Relaxed crystal structures

LuCo3B2 (P6/mmm), relaxed in r2SCAN+rVV10:
{"group": "P6/mmm", "cell": {"a": 4.955, "c": 2.923}, "sites": [["Lu", "1a", 0, 0, 0], ["Co", "3g", 0.5, 0, 0.5], ["B", "2c", "1/3", "2/3", 0]]}

LuIrC (P4/mmm), relaxed in r2SCAN+rVV10:
{"group": "P4/mmm", "cell": {"a": 3.466, "c": 3.839}, "sites": [["Lu", "1a", 0, 0, 0], ["Ir", "1d", 0.5, 0.5, 0.5], ["C", "1c", 0.5, 0.5, 0]]}

LuOsC (P4/mmm), relaxed in r2SCAN+rVV10:
{"group": "P4/mmm", "cell": {"a": 3.406, "c": 3.882}, "sites": [["Lu", "1a", 0, 0, 0], ["Os", "1d", 0.5, 0.5, 0.5], ["C", "1c", 0.5, 0.5, 0]]}

Li4B3C (P-3m1), relaxed in r2SCAN+rVV10:
{"group": "P-3m1", "cell": {"a": 3.915, "c": 6.005}, "sites": [["C", "1a", 0, 0, 0], ["B", "2c", 0, 0, 0.2417], ["B", "1b", 0, 0, 0.5], ["Li", "2d", "1/3", "2/3", 0.1103], ["Li", "2d", "1/3", "2/3", 0.593]]}

Li2B2C (Cm), relaxed in r2SCAN+rVV10:
{"group": "Cm", "cell": {"a": 4.722, "b": 8.249, "c": 7.283, "beta": 99.64}, "sites": [["B", "2a", 0.3333, 0, 0], ["B", "4b", 0.3267, 0.3318, -0.0001], ["C", "2a", 0.6629, 0, 0.0005], ["C", "4b", 0.6626, 0.3335, -0.0004], ["Li", "2a", 0.0476, 0, 0.2074], ["Li", "4b", 0.0613, 0.3346, 0.2604], ["Li", "2a", 0.9408, 0, 0.7923], ["Li", "4b", 0.925, 0.3343, 0.7398], ["B", "2a", 0.3232, 0, 0.4892], ["B", "2a", 0.6602, 0, 0.5113], ["B", "2a", -0.0085, 0, 0.4995]]}

Li5B4C6 (C2/m), relaxed in r2SCAN+rVV10:
{"group": "C2/m", "cell": {"a": 21.455, "b": 2.696, "c": 5.867, "beta": 139.53}, "sites": [["C", "4i", -0.0324, 0, -0.1953], ["B", "4i", -0.066, 0.5, -0.3966], ["C", "4i", 0.1335, 0.5, -0.1983], ["B", "4i", 0.1665, 0, 0.0012], ["C", "4i", 0.2337, 0, 0.4025], ["Li", "2c", 0, 0, 0.5], ["Li", "4i", 0.0977, 0.5, 0.0995], ["Li", "4i", 0.1985, 0, 0.7003]]}

LuCo3B2 (P6/mmm), relaxed in PBEsol:
{"group": "P6/mmm", "cell": {"a": 4.894, "c": 2.973}, "sites": [["Lu", "1a", 0, 0, 0], ["Co", "3g", 0.5, 0, 0.5], ["B", "2c", "1/3", "2/3", 0]]}

LuRh3B2 (P6/mmm), relaxed in r2SCAN+rVV10:
{"group": "P6/mmm", "cell": {"a": 5.339, "c": 3.101}, "sites": [["Lu", "1a", 0, 0, 0], ["Rh", "3g", 0.5, 0, 0.5], ["B", "2c", "1/3", "2/3", 0]]}
